Relaxed point defects in LiLaW2O8 (P-1)

Each is one defect in a periodic cell, named by the atoms that it adds and removes. Nearby atoms may have rearranged, and its site needn't be the most stable one. Unless it was free, the lattice is the bulk crystal's, which may come from another functional.

Li in place of one O atom (La8Li9O63W16, charge +2, atomic moments summing to 0.9 μB), loosely relaxed in r2SCAN:
96
Lattice="7.2857 -7.3819 0.0282 -0.4685 -1.1221 -12.1465 10.3914 3.1647 -6.1139" pbc="T T T"
O 15.329 -4.929 -17.02
O 11.915 -1.173 -16.715
W 13.654 -1.827 -16.586
O 7.257 -0.424 -15.601
La 9.754 -0.967 -15.488
O 13.41 -2.995 -15.288
O 10.457 -3.348 -15.076
La 14.07 -5.513 -14.993
O 9.306 1.375 -14.733
W 10.303 -4.599 -13.859
Li 13.344 -1.193 -13.938
O 11.473 -0.603 -13.693
O 12.046 -5.199 -13.646
O 15.434 -3.999 -13.555
O 4.401 -0.525 -13.645
O 8.425 -4.236 -13.328
O 8.615 -1.481 -13.313
O 6.715 0.703 -12.664
O 6.84 -6.8 -12.616
Li 4.928 -2.334 -12.262
W 4.963 0.531 -12.29
W 11.958 0.464 -12.294
O 3.348 -3.52 -12.208
O 10.434 -3.469 -12.217
Li 8.497 0.15 -12.182
Li 8.669 -7.265 -12.055
O 10.068 1.294 -12.134
O 10.242 -6.103 -12.035
W 15.458 -3.031 -11.995
W 1.325 -2.719 -11.999
W 8.482 -2.69 -12.009
O 13.719 -2.967 -11.628
O 6.723 -2.857 -11.629
Li 11.881 -2.547 -11.514
O 4.819 -0.721 -11.019
O 11.828 -0.725 -10.977
O 5.122 -5.354 -10.947
O 12.282 -5.353 -10.911
O 1.927 -1.642 -10.678
O 9.036 -1.638 -10.659
O 8.658 -4.343 -10.597
W 10.385 2.479 -10.468
W 10.415 -4.952 -10.424
O 15.857 -3.844 -10.363
O 11.172 -3.473 -9.626
La 6.574 -4.084 -9.438
O 3.966 -3.634 -9.395
O 10.064 1.258 -9.258
O 10.247 -6.174 -9.184
La 13.628 -4.169 -9.209
O 7.206 -6.523 -9.003
O 7.004 0.854 -8.985
La 3.629 -1.189 -8.926
La 10.665 -1.19 -8.788
O 6.088 -1.815 -8.678
O 13.232 -1.802 -8.696
W 7.081 -7.791 -7.807
W 6.818 -0.401 -7.769
O 1.488 -1.047 -7.716
O 8.118 -3.662 -7.609
O 8.572 -0.994 -7.598
O 15.362 -3.778 -7.485
O 12.14 0.023 -7.276
O 12.422 -4.649 -7.19
O 4.955 -0.025 -7.244
O 3.321 -2.689 -6.67
O 10.467 -2.559 -6.588
O 7.133 -6.726 -6.163
W 8.709 -2.673 -6.235
W 15.948 -2.642 -6.217
Li 8.603 1.917 -6.172
O 5.457 -4.502 -6.144
O 7.018 0.774 -6.149
Li 12.276 -3.006 -6.01
O 13.925 -1.888 -6.002
O 6.77 -1.833 -6.005
W 12.305 -5.873 -5.883
Li 5.052 -2.665 -5.895
Li 8.689 -5.656 -5.587
O 10.437 1.455 -5.588
O 10.568 -5.988 -5.481
O 8.485 -3.862 -4.912
O 1.798 -1.143 -4.949
O 8.831 -1.127 -4.884
O 12.882 -4.782 -4.562
O 5.23 -0.132 -4.542
W 7.003 -0.713 -4.351
O 8.056 -6.478 -3.642
La 3.142 0.142 -3.251
O 6.794 -2.001 -3.17
O 3.787 -2.323 -2.931
La 7.565 -4.36 -2.653
O 10.049 -4.896 -2.584
W 3.59 -3.559 -1.705
O 5.335 -4.226 -1.554
O 1.946 -0.392 -1.165

Li in place of one La atom (La7Li9O64W16, charge -2), loosely relaxed in r2SCAN:
96
Lattice="7.2857 -7.3819 0.0282 -0.4685 -1.1221 -12.1465 10.3914 3.1647 -6.1139" pbc="T T T"
O 15.274 -4.903 -17.066
O 11.868 -1.213 -16.761
W 13.684 -1.758 -16.525
O 7.244 -0.381 -15.629
La 9.787 -0.976 -15.476
O 13.505 -3.021 -15.306
O 10.432 -3.382 -15.099
La 14.115 -5.438 -14.925
O 9.355 1.361 -14.821
W 10.254 -4.62 -13.868
O 12.011 -5.228 -13.694
O 4.295 -0.471 -13.714
O 11.484 -0.514 -13.713
O 8.406 -4.227 -13.338
O 15.525 -4.229 -13.327
O 8.727 -1.5 -13.343
O 6.778 -6.751 -12.664
O 6.654 0.597 -12.691
W 12.052 0.527 -12.361
O 10.492 -3.481 -12.252
W 4.897 0.487 -12.325
O 3.271 -3.488 -12.231
Li 8.483 0.123 -12.17
Li 8.595 -7.223 -12.146
O 10.189 -6.102 -12.072
Li 12.051 -2.377 -12.103
O 10.057 1.281 -12.116
W 1.292 -2.731 -11.993
W 8.425 -2.683 -12.001
O 6.69 -2.673 -11.844
O 13.862 -2.795 -11.633
Li 4.884 -2.645 -11.514
O 11.888 -0.693 -11.056
O 12.251 -5.354 -10.982
O 5.066 -5.299 -11.014
O 4.695 -0.729 -11.023
O 1.833 -1.644 -10.655
O 8.997 -1.562 -10.691
O 15.783 -4.359 -10.615
O 8.658 -4.267 -10.635
W 10.369 -4.905 -10.468
W 10.26 2.452 -10.483
O 11.168 -3.502 -9.592
O 3.852 -3.431 -9.594
La 13.655 -4.105 -9.39
O 10.081 1.188 -9.274
O 10.187 -6.155 -9.238
O 6.959 0.846 -9.032
O 7.176 -6.51 -8.937
La 10.682 -1.215 -8.907
La 3.533 -1.15 -8.875
Li 6.917 -4.541 -8.734
O 13.208 -1.777 -8.721
O 5.985 -1.81 -8.592
W 6.969 -7.779 -7.766
W 6.794 -0.413 -7.81
O 8.562 -1.024 -7.662
O 15.299 -3.664 -7.558
O 1.455 -0.99 -7.604
O 8.22 -3.78 -7.496
O 12.076 0.048 -7.331
O 5.427 -4.665 -7.22
O 12.476 -4.592 -7.223
O 4.946 0.054 -7.248
Li 5.31 -2.846 -6.731
O 3.407 -2.506 -6.642
O 10.518 -2.48 -6.624
W 8.763 -2.629 -6.242
W 15.883 -2.564 -6.229
O 7.023 0.787 -6.181
O 7.197 -6.631 -6.107
Li 8.739 -5.433 -6.073
Li 12.326 -2.907 -6.134
O 13.885 -1.819 -6.052
Li 8.576 1.954 -6.115
O 6.794 -1.842 -6.017
W 5.232 -5.827 -5.896
W 12.323 -5.807 -5.915
O 10.39 1.45 -5.618
O 10.568 -5.914 -5.53
O 8.637 -3.788 -4.875
O 1.723 -1.114 -4.899
O 8.836 -1.062 -4.91
O 12.922 -4.754 -4.573
O 5.821 -4.857 -4.506
O 5.231 -0.064 -4.55
W 6.992 -0.673 -4.378
O 7.885 -6.686 -3.441
La 3.115 0.139 -3.294
O 6.82 -1.941 -3.181
O 3.727 -2.261 -2.917
La 7.456 -4.34 -2.751
O 9.975 -4.925 -2.593
W 3.548 -3.525 -1.712
O 5.305 -4.134 -1.566
O 1.939 -0.389 -1.155

Li in place of one W atom (La8Li9O64W15, charge -5), loosely relaxed in r2SCAN:
96
Lattice="7.2857 -7.3819 0.0282 -0.4685 -1.1221 -12.1465 10.3914 3.1647 -6.1139" pbc="T T T"
O 15.259 -4.957 -17.151
O 11.847 -1.173 -16.75
W 13.605 -1.767 -16.557
O 7.089 -0.44 -15.584
O 13.446 -3.035 -15.362
La 9.767 -0.828 -15.369
O 10.446 -3.376 -15.076
La 14.338 -5.399 -14.891
O 9.085 1.048 -14.581
W 10.258 -4.636 -13.875
O 12.007 -5.277 -13.697
O 4.317 -0.6 -13.693
O 11.559 -0.775 -13.57
O 8.402 -4.253 -13.358
O 8.644 -1.515 -13.269
O 15.27 -4.174 -13.195
Li 8.587 0.438 -12.755
O 6.78 -6.754 -12.664
O 6.637 0.553 -12.678
W 4.883 0.464 -12.361
W 12.075 0.56 -12.425
O 3.277 -3.468 -12.226
O 10.478 -3.495 -12.231
O 10.194 -6.136 -12.087
Li 12.074 -2.227 -12.149
Li 8.555 -7.172 -12.004
W 1.276 -2.687 -12.005
W 8.437 -2.744 -11.988
Li 4.865 -2.433 -11.921
O 10.089 1.166 -11.904
O 6.685 -2.861 -11.7
O 13.874 -2.777 -11.446
O 12.263 -5.371 -10.983
O 5.03 -5.317 -11.049
O 4.672 -0.717 -11.019
O 11.854 -0.622 -10.972
O 8.674 -4.41 -10.672
O 8.991 -1.776 -10.58
O 1.857 -1.67 -10.638
O 15.778 -4.358 -10.469
W 10.266 2.447 -10.522
W 10.434 -4.949 -10.449
O 3.934 -3.537 -9.552
O 11.12 -3.526 -9.548
La 13.669 -4.058 -9.444
La 6.588 -4.502 -9.262
O 10.253 -6.204 -9.231
O 10.133 1.277 -9.173
O 6.933 -6.444 -9.137
La 10.702 -1.102 -8.997
O 7.006 0.882 -8.986
O 6.085 -1.783 -8.751
La 3.498 -1.241 -8.762
O 13.18 -1.759 -8.679
Li 6.984 -7.808 -7.855
W 6.796 -0.43 -7.83
O 15.307 -3.624 -7.616
O 1.512 -1.249 -7.609
O 8.586 -0.998 -7.641
O 8.312 -3.758 -7.523
O 4.969 0.026 -7.294
O 12.088 0.084 -7.303
O 12.507 -4.617 -7.232
O 5.336 -4.615 -7.138
O 10.56 -2.434 -6.594
O 3.477 -2.586 -6.516
W 15.891 -2.578 -6.257
Li 8.66 -5.525 -6.17
Li 12.342 -2.95 -6.203
W 8.807 -2.595 -6.246
O 7.018 0.772 -6.158
Li 8.571 1.914 -6.187
O 6.786 -1.877 -6.062
O 13.865 -1.824 -6.062
O 7.112 -6.608 -5.933
W 5.26 -5.946 -5.942
W 12.329 -5.823 -5.91
Li 5.241 -3.168 -5.825
O 10.557 -5.916 -5.595
O 10.377 1.504 -5.643
O 8.665 -3.772 -4.902
O 1.778 -1.086 -4.878
O 8.815 -1.043 -4.899
O 12.89 -4.774 -4.574
O 5.179 -0.119 -4.613
O 5.769 -4.716 -4.516
W 6.961 -0.702 -4.397
O 7.962 -6.683 -3.412
La 3.059 0.142 -3.341
O 6.759 -2.004 -3.231
La 7.396 -4.437 -2.888
O 3.733 -2.256 -2.914
O 10.006 -4.917 -2.647
W 3.549 -3.516 -1.709
O 5.301 -4.112 -1.552
O 1.951 -0.322 -1.124

Li in place of one W atom (La8Li9O64W15, charge -4, atomic moments summing to 0.8 μB), loosely relaxed in r2SCAN:
96
Lattice="7.2857 -7.3819 0.0282 -0.4685 -1.1221 -12.1465 10.3914 3.1647 -6.1139" pbc="T T T"
O 15.29 -4.963 -17.113
O 11.879 -1.158 -16.71
W 13.621 -1.78 -16.534
O 7.096 -0.462 -15.602
La 9.748 -0.828 -15.365
O 13.435 -3.028 -15.331
O 10.397 -3.371 -15.054
La 14.263 -5.451 -14.881
O 9.052 1.048 -14.58
W 10.215 -4.633 -13.856
O 11.97 -5.25 -13.667
O 4.293 -0.562 -13.688
O 11.534 -0.784 -13.569
O 8.363 -4.254 -13.324
O 15.297 -4.117 -13.316
O 8.582 -1.517 -13.264
O 6.797 -6.781 -12.657
Li 8.562 0.431 -12.737
O 6.614 0.584 -12.668
W 12.073 0.547 -12.432
W 4.859 0.484 -12.343
O 3.301 -3.478 -12.211
O 10.43 -3.486 -12.2
Li 12.064 -2.242 -12.159
Li 8.584 -7.208 -12.061
O 10.168 -6.12 -12.055
W 1.293 -2.698 -12.001
W 8.428 -2.732 -11.971
Li 4.863 -2.422 -11.901
O 10.087 1.163 -11.926
O 6.673 -2.873 -11.606
O 13.893 -2.79 -11.5
O 12.231 -5.364 -10.952
O 4.663 -0.709 -11.011
O 11.87 -0.628 -10.976
O 5.091 -5.374 -10.948
O 1.871 -1.651 -10.655
O 8.631 -4.394 -10.604
O 8.997 -1.752 -10.58
O 15.781 -4.356 -10.523
W 10.267 2.442 -10.541
W 10.405 -4.94 -10.416
O 3.998 -3.533 -9.56
La 13.684 -4.05 -9.469
O 11.11 -3.519 -9.533
La 6.528 -4.222 -9.289
O 7.088 -6.506 -9.154
O 10.207 -6.191 -9.194
O 10.136 1.279 -9.189
La 10.721 -1.096 -8.992
O 7.015 0.893 -9.006
O 6.112 -1.783 -8.757
La 3.494 -1.235 -8.76
O 13.21 -1.77 -8.66
Li 6.971 -7.909 -7.785
W 6.814 -0.402 -7.836
O 8.264 -3.721 -7.572
O 15.315 -3.637 -7.591
O 1.508 -1.263 -7.629
O 8.592 -0.978 -7.647
O 4.979 0.03 -7.313
O 12.112 0.055 -7.275
O 5.395 -4.599 -7.196
O 12.515 -4.616 -7.245
O 10.551 -2.452 -6.617
O 3.475 -2.599 -6.547
W 8.8 -2.597 -6.256
Li 12.353 -2.935 -6.234
W 15.912 -2.598 -6.241
O 7.025 0.771 -6.172
Li 8.589 1.901 -6.159
Li 8.669 -5.533 -6.14
O 6.781 -1.877 -6.077
O 7.119 -6.616 -5.98
W 5.28 -5.94 -5.988
O 13.901 -1.825 -6.018
W 12.329 -5.821 -5.928
Li 5.24 -3.151 -5.861
O 10.562 -5.918 -5.606
O 10.397 1.484 -5.63
O 8.66 -3.797 -4.938
O 1.778 -1.092 -4.897
O 8.812 -1.065 -4.918
O 12.894 -4.785 -4.582
O 5.773 -4.72 -4.559
O 5.178 -0.126 -4.627
W 6.949 -0.722 -4.411
O 7.96 -6.678 -3.445
La 3.058 0.143 -3.354
O 6.751 -2.02 -3.24
La 7.389 -4.443 -2.9
O 3.746 -2.262 -2.902
O 9.974 -4.919 -2.623
W 3.573 -3.518 -1.694
O 5.326 -4.118 -1.51
O 1.951 -0.356 -1.144

La in place of one O atom (La9Li8O63W16, charge +1), loosely relaxed in r2SCAN:
96
Lattice="7.2857 -7.3819 0.0282 -0.4685 -1.1221 -12.1465 10.3914 3.1647 -6.1139" pbc="T T T"
O 15.286 -4.942 -17.079
O 11.949 -1.2 -16.651
W 13.76 -1.753 -16.482
O 7.383 -0.317 -15.732
O 13.526 -3.024 -15.305
La 9.839 -1.169 -15.265
La 14.153 -5.449 -14.864
O 10.264 -3.51 -14.889
O 9.467 1.319 -14.773
O 9.35 -6.302 -14.204
O 12.018 -5.415 -13.822
W 10.261 -4.806 -13.626
O 11.543 -0.53 -13.607
O 4.297 -0.657 -13.517
O 15.617 -4.137 -13.438
O 8.593 -1.6 -13.261
O 8.302 -4.334 -13.138
O 6.791 0.629 -12.797
W 5.033 0.496 -12.302
W 12.116 0.589 -12.316
O 3.318 -3.5 -12.162
O 10.505 -3.431 -12.223
Li 4.861 -2.289 -12.189
Li 8.529 0.06 -12.103
O 10.084 1.327 -12.125
Li 12.037 -2.26 -11.972
W 1.312 -2.812 -11.897
W 8.375 -2.769 -11.887
O 13.896 -2.726 -11.697
La 8.423 -6.788 -11.47
O 6.628 -2.813 -11.522
O 12.594 -5.308 -11.061
O 11.933 -0.56 -10.959
O 5.153 -5.399 -10.945
O 4.879 -0.657 -10.942
W 10.7 -4.906 -10.766
O 15.806 -4.272 -10.687
O 8.993 -1.569 -10.651
O 8.682 -4.306 -10.56
O 1.923 -1.622 -10.625
W 10.273 2.496 -10.538
O 10.23 -6.339 -9.777
O 11.347 -3.34 -9.8
O 4.049 -3.519 -9.468
La 13.637 -4.044 -9.407
La 6.618 -4.056 -9.277
O 10.088 1.334 -9.217
O 7.288 -6.611 -9.139
O 7.047 0.89 -8.993
La 10.695 -1.278 -8.923
La 3.67 -1.172 -8.84
O 13.251 -1.71 -8.713
O 6.125 -1.776 -8.609
W 7.037 -7.782 -7.804
W 6.886 -0.338 -7.767
O 15.234 -3.77 -7.589
O 1.523 -0.962 -7.596
O 8.617 -0.975 -7.58
O 8.227 -3.664 -7.483
O 12.103 0.059 -7.256
O 5.423 -4.582 -7.22
O 12.414 -4.601 -7.239
O 5.001 0.057 -7.244
O 3.473 -2.466 -6.563
O 10.572 -2.487 -6.57
W 15.683 -2.657 -6.279
O 7.247 -6.59 -6.165
W 8.838 -2.599 -6.155
Li 5.266 -2.94 -6.081
O 7.037 0.801 -6.144
Li 8.811 -5.475 -5.985
Li 12.319 -2.995 -5.957
O 13.894 -1.851 -6.017
W 5.256 -5.794 -5.913
W 12.349 -5.787 -5.91
O 6.824 -1.829 -5.916
O 10.435 1.423 -5.49
O 10.614 -5.915 -5.437
Li 8.561 1.664 -5.435
O 8.892 -1.069 -4.873
O 1.744 -1.019 -4.881
O 8.714 -3.819 -4.841
O 5.819 -4.728 -4.575
O 12.99 -4.683 -4.633
O 5.28 -0.012 -4.461
W 7.016 -0.65 -4.343
O 7.827 -6.634 -3.411
La 3.157 0.165 -3.238
O 6.868 -1.841 -3.063
O 3.753 -2.199 -2.892
La 7.454 -4.233 -2.765
W 3.561 -3.477 -1.71
Li -0.008 -0.213 -1.706
O 5.291 -4.127 -1.526
O 1.788 -0.414 -1.062
O 7.069 -5.773 -0.717

La in place of one O atom (La9Li8O63W16, charge +3), loosely relaxed in r2SCAN:
96
Lattice="7.2857 -7.3819 0.0282 -0.4685 -1.1221 -12.1465 10.3914 3.1647 -6.1139" pbc="T T T"
O 15.344 -4.934 -17.087
O 11.968 -1.242 -16.674
W 13.774 -1.779 -16.485
O 7.38 -0.309 -15.733
La 9.846 -1.034 -15.352
O 13.56 -3.045 -15.301
O 10.461 -3.386 -14.991
La 14.13 -5.455 -14.874
O 9.427 1.343 -14.759
W 10.282 -4.671 -13.804
O 12.018 -5.288 -13.643
O 4.245 -0.582 -13.573
O 11.539 -0.55 -13.618
O 15.579 -4.182 -13.373
O 8.421 -4.3 -13.258
O 8.633 -1.515 -13.231
O 6.685 0.613 -12.739
W 4.935 0.482 -12.295
W 12.089 0.554 -12.301
O 3.332 -3.51 -12.187
O 10.493 -3.479 -12.161
Li 4.901 -2.353 -12.161
Li 12.058 -2.256 -12.205
Li 8.459 0.18 -12.17
O 10.056 1.322 -12.108
W 8.429 -2.751 -11.958
W 1.348 -2.845 -11.919
O 13.858 -2.771 -11.67
O 6.685 -2.866 -11.597
La 8.334 -6.995 -11.232
O 4.753 -0.693 -10.964
O 11.877 -0.626 -10.975
O 5.181 -5.391 -10.948
O 12.351 -5.357 -10.944
O 8.669 -4.535 -10.698
O 15.797 -4.279 -10.659
O 1.925 -1.713 -10.557
W 10.574 -4.834 -10.524
O 8.995 -1.8 -10.542
W 10.263 2.49 -10.509
O 10.194 -6.327 -9.594
O 11.254 -3.442 -9.571
O 4.065 -3.539 -9.475
La 13.704 -4.056 -9.383
La 6.59 -4.024 -9.26
O 10.076 1.321 -9.195
O 7.251 -6.575 -9.044
O 7.053 0.911 -9.014
La 10.706 -1.181 -8.861
La 3.673 -1.223 -8.764
O 13.255 -1.724 -8.715
O 6.137 -1.753 -8.649
W 6.883 -0.317 -7.783
W 7.013 -7.788 -7.732
O 15.343 -3.75 -7.619
O 1.493 -0.989 -7.576
O 8.619 -0.947 -7.589
O 8.248 -3.654 -7.533
O 5.015 0.063 -7.255
O 12.125 0.081 -7.285
O 5.388 -4.606 -7.219
O 12.492 -4.583 -7.227
O 10.574 -2.454 -6.595
O 3.452 -2.5 -6.514
W 15.738 -2.639 -6.279
W 8.835 -2.581 -6.191
O 7.048 0.811 -6.153
O 7.225 -6.591 -6.126
Li 8.818 -5.445 -6.084
Li 5.255 -2.968 -5.954
Li 12.319 -2.963 -5.983
O 13.94 -1.862 -6.029
W 5.217 -5.806 -5.907
W 12.369 -5.778 -5.908
O 6.829 -1.82 -5.943
O 10.622 -5.923 -5.503
O 10.464 1.401 -5.494
Li 8.569 1.683 -5.493
O 8.696 -3.807 -4.891
O 1.718 -1.052 -4.87
O 8.901 -1.064 -4.877
O 5.776 -4.725 -4.574
O 12.965 -4.692 -4.589
O 5.288 -0.016 -4.484
W 7.029 -0.652 -4.358
O 7.831 -6.657 -3.374
La 3.155 0.171 -3.319
O 6.88 -1.849 -3.084
O 3.77 -2.214 -2.92
La 7.456 -4.253 -2.828
O 9.983 -4.964 -2.49
W 3.605 -3.489 -1.736
Li -0.01 -0.165 -1.676
O 5.327 -4.123 -1.548
O 1.808 -0.358 -0.988
O 7.144 -5.707 -0.67

La in place of one O atom (La9Li8O63W16, charge +5), loosely relaxed in r2SCAN:
96
Lattice="7.2857 -7.3819 0.0282 -0.4685 -1.1221 -12.1465 10.3914 3.1647 -6.1139" pbc="T T T"
O 15.464 -4.848 -17.081
O 11.988 -1.202 -16.749
W 13.79 -1.77 -16.519
O 7.427 -0.262 -15.68
La 9.894 -0.923 -15.43
O 13.558 -3.033 -15.331
O 10.637 -3.35 -15.164
La 14.178 -5.401 -14.946
O 9.604 1.574 -14.936
W 10.307 -4.607 -14.011
O 11.533 -0.45 -13.652
O 11.951 -5.398 -13.565
O 4.461 -0.644 -13.582
O 8.497 -4.215 -13.481
O 15.547 -4.253 -13.254
O 8.75 -1.526 -13.288
O 6.702 -6.83 -12.788
O 6.885 0.561 -12.674
O 3.391 -3.556 -12.268
Li 4.908 -2.368 -12.322
W 5.166 0.411 -12.321
W 12.095 0.576 -12.275
Li 12.072 -2.262 -12.236
O 10.459 -3.732 -12.149
W 8.417 -2.779 -12.06
O 10.045 1.368 -12.085
W 1.499 -2.802 -12.014
Li 8.629 0.065 -12.042
O 6.68 -2.825 -11.746
O 13.785 -2.863 -11.596
O 11.999 -5.473 -11.028
O 5.194 -5.381 -10.953
O 4.909 -0.715 -10.973
O 11.83 -0.66 -11.002
O 8.504 -4.593 -10.815
La 7.706 -7.356 -10.733
O 9.031 -1.878 -10.624
O 2.05 -1.708 -10.626
O 15.767 -4.282 -10.547
W 10.338 -4.829 -10.42
W 10.246 2.51 -10.415
O 9.942 -6.435 -9.711
O 4.044 -3.526 -9.488
La 13.638 -4.162 -9.365
La 6.524 -3.957 -9.236
O 10.935 -3.691 -9.234
O 10.067 1.3 -9.139
O 7 0.894 -9.042
O 13.194 -1.82 -8.762
La 3.666 -1.21 -8.753
La 10.656 -1.172 -8.845
O 7.227 -6.33 -8.678
O 6.093 -1.735 -8.599
W 6.853 -0.294 -7.757
O 15.329 -3.856 -7.584
O 8.224 -3.602 -7.551
O 8.598 -0.913 -7.606
W 7.009 -7.73 -7.538
O 1.514 -0.899 -7.491
O 12.14 0.045 -7.323
O 5.308 -4.656 -7.166
O 12.517 -4.551 -7.191
O 4.997 0.107 -7.234
O 10.546 -2.419 -6.605
O 3.453 -2.488 -6.477
W 15.728 -2.627 -6.367
W 8.808 -2.549 -6.201
O 7.062 0.851 -6.152
O 13.945 -1.875 -6.06
O 7.178 -6.536 -5.951
Li 8.83 -5.425 -6.046
W 12.381 -5.745 -5.869
Li 5.261 -2.962 -5.876
Li 12.28 -2.919 -5.942
O 6.839 -1.77 -5.928
W 5.149 -5.812 -5.824
Li 8.625 1.807 -5.775
O 10.576 1.666 -5.639
O 10.637 -5.895 -5.472
O 8.663 -3.771 -4.898
O 8.934 -1 -4.888
O 1.692 -1.066 -4.812
O 12.982 -4.645 -4.554
O 5.663 -4.685 -4.517
O 5.338 0.032 -4.474
W 7.086 -0.601 -4.335
O 7.839 -6.671 -3.283
La 3.22 0.12 -3.341
O 6.911 -1.816 -3.085
O 3.768 -2.32 -2.996
La 7.436 -4.266 -2.859
O 10.09 -4.924 -2.663
W 3.563 -3.576 -1.806
O 5.31 -4.208 -1.6
Li 0.15 -0.213 -1.59
O 2.045 -0.408 -1.142

La in place of one O atom (La9Li8O63W16, charge -1, atomic moments summing to 1.8 μB), loosely relaxed in r2SCAN:
96
Lattice="7.2857 -7.3819 0.0282 -0.4685 -1.1221 -12.1465 10.3914 3.1647 -6.1139" pbc="T T T"
W 11.653 0.298 -17.973
O 15.283 -4.958 -17.073
O 11.963 -1.165 -16.605
W 13.772 -1.759 -16.49
O 7.362 -0.322 -15.734
O 13.548 -3.031 -15.306
La 9.856 -1.24 -15.238
La 14.138 -5.437 -14.868
O 10.376 -3.441 -14.806
O 9.471 1.309 -14.762
O 9.307 -6.3 -14.158
O 12.03 -5.476 -13.872
O 11.557 -0.533 -13.575
W 10.283 -4.807 -13.53
O 4.33 -0.719 -13.513
O 15.621 -4.13 -13.437
O 8.295 -4.258 -13.168
O 8.565 -1.526 -13.248
O 6.81 0.681 -12.808
W 5.039 0.49 -12.333
O 3.312 -3.535 -12.165
O 10.437 -3.295 -12.198
Li 4.828 -2.293 -12.154
Li 8.518 0.098 -12.129
O 10.085 1.327 -12.111
Li 12.03 -2.206 -12.031
W 8.367 -2.724 -11.888
O 13.896 -2.703 -11.713
La 8.521 -6.906 -11.533
O 6.611 -2.801 -11.524
O 12.605 -5.302 -11.088
O 5.185 -5.416 -10.962
W 10.714 -4.872 -10.887
O 4.888 -0.646 -10.95
O 11.945 -0.542 -10.943
O 15.796 -4.268 -10.69
O 8.679 -4.278 -10.598
O 1.934 -1.592 -10.609
O 8.958 -1.526 -10.625
W 10.263 2.499 -10.529
O 10.201 -6.295 -9.816
O 11.375 -3.352 -9.782
O 4.114 -3.484 -9.516
La 13.617 -4.047 -9.402
La 6.616 -4.081 -9.335
O 10.07 1.339 -9.211
O 7.284 -6.628 -9.145
O 7.038 0.878 -8.992
La 10.71 -1.312 -8.931
La 3.637 -1.158 -8.912
O 13.259 -1.733 -8.71
O 6.133 -1.79 -8.602
W 7.032 -7.787 -7.809
W 6.88 -0.353 -7.766
O 15.231 -3.786 -7.585
O 1.524 -0.959 -7.581
O 8.618 -0.977 -7.569
O 8.223 -3.661 -7.488
O 12.095 0.045 -7.304
O 5.446 -4.583 -7.229
O 12.396 -4.623 -7.24
O 4.994 0.041 -7.245
O 3.48 -2.454 -6.559
O 10.572 -2.502 -6.553
W 15.702 -2.664 -6.277
O 7.249 -6.591 -6.16
Li 5.279 -2.918 -6.186
W 1.736 -2.557 -6.189
W 8.832 -2.607 -6.155
O 7.027 0.789 -6.14
Li 8.801 -5.487 -5.956
Li 12.337 -3.014 -5.954
O 13.903 -1.865 -6.012
W 5.262 -5.784 -5.911
W 12.327 -5.81 -5.91
O 6.817 -1.833 -5.918
O 10.38 1.367 -5.497
O 10.596 -5.925 -5.432
Li 8.533 1.663 -5.41
O 8.876 -1.093 -4.858
O 1.74 -1.01 -4.859
O 8.7 -3.83 -4.842
O 5.831 -4.732 -4.574
O 12.981 -4.695 -4.649
O 5.261 -0.023 -4.458
W 7.001 -0.653 -4.338
O 7.812 -6.63 -3.403
La 3.131 0.17 -3.151
O 6.854 -1.842 -3.057
O 3.788 -2.197 -2.883
La 7.482 -4.226 -2.72
W 3.55 -3.479 -1.704
Li 0.015 -0.218 -1.685
O 5.29 -4.159 -1.536
O 1.815 -0.407 -1.058
O 7.08 -5.794 -0.713

La in place of one O atom (La9Li8O63W16, charge +2, atomic moments summing to 0.9 μB), loosely relaxed in r2SCAN:
96
Lattice="7.2857 -7.3819 0.0282 -0.4685 -1.1221 -12.1465 10.3914 3.1647 -6.1139" pbc="T T T"
O 15.292 -4.938 -17.078
O 11.952 -1.207 -16.664
W 13.755 -1.763 -16.482
O 7.383 -0.311 -15.735
O 13.526 -3.038 -15.309
La 9.836 -1.077 -15.32
O 10.359 -3.465 -14.996
La 14.142 -5.454 -14.87
O 9.436 1.33 -14.764
W 10.28 -4.717 -13.754
O 12.019 -5.345 -13.71
O 11.521 -0.538 -13.611
O 4.249 -0.604 -13.515
O 15.594 -4.15 -13.42
O 8.611 -1.637 -13.286
O 8.392 -4.392 -13.155
O 6.751 0.583 -12.779
W 5.011 0.483 -12.272
W 12.095 0.569 -12.311
O 3.32 -3.497 -12.17
O 10.502 -3.478 -12.211
Li 4.874 -2.318 -12.183
Li 8.524 0.059 -12.122
O 10.065 1.315 -12.115
Li 12.034 -2.278 -11.989
W 1.322 -2.814 -11.915
W 8.408 -2.776 -11.901
O 13.878 -2.746 -11.678
O 6.658 -2.85 -11.563
La 8.408 -6.864 -11.375
O 12.517 -5.346 -10.997
O 11.912 -0.586 -10.961
O 5.158 -5.395 -10.942
O 4.846 -0.69 -10.937
O 15.796 -4.283 -10.681
W 10.663 -4.884 -10.632
O 8.672 -4.355 -10.567
O 1.924 -1.644 -10.606
O 8.996 -1.61 -10.647
W 10.261 2.487 -10.528
O 10.225 -6.337 -9.669
O 11.328 -3.335 -9.746
O 4.046 -3.532 -9.466
La 13.668 -4.042 -9.39
La 6.597 -4.046 -9.266
O 10.08 1.334 -9.2
O 7.274 -6.604 -9.116
O 7.046 0.895 -9
La 10.703 -1.227 -8.889
La 3.667 -1.2 -8.8
O 13.258 -1.706 -8.708
O 6.127 -1.773 -8.614
W 7.022 -7.78 -7.781
W 6.882 -0.331 -7.77
O 15.295 -3.757 -7.602
O 1.499 -0.978 -7.591
O 8.615 -0.965 -7.583
O 8.229 -3.662 -7.495
O 12.113 0.086 -7.272
O 5.402 -4.588 -7.213
O 12.446 -4.593 -7.231
O 5.005 0.054 -7.24
O 3.454 -2.482 -6.551
O 10.573 -2.471 -6.587
W 15.706 -2.645 -6.271
O 7.233 -6.595 -6.158
W 8.838 -2.591 -6.17
Li 5.258 -2.943 -6.056
O 7.039 0.807 -6.147
Li 8.811 -5.462 -6.027
Li 12.319 -2.98 -5.974
O 13.911 -1.85 -6.026
W 5.236 -5.802 -5.91
W 12.356 -5.785 -5.907
O 6.827 -1.826 -5.919
O 10.616 -5.926 -5.47
O 10.447 1.415 -5.48
Li 8.555 1.679 -5.468
O 8.713 -3.812 -4.859
O 8.898 -1.065 -4.874
O 1.727 -1.034 -4.881
O 5.805 -4.741 -4.57
O 12.97 -4.691 -4.604
O 5.287 -0.016 -4.462
W 7.024 -0.655 -4.345
O 7.82 -6.643 -3.403
La 3.154 0.163 -3.281
O 6.886 -1.848 -3.064
O 3.774 -2.201 -2.901
La 7.453 -4.253 -2.8
O 9.922 -5.057 -2.332
W 3.589 -3.476 -1.717
Li -0.038 -0.166 -1.704
O 5.313 -4.12 -1.53
O 1.781 -0.369 -1.031
O 7.102 -5.744 -0.682
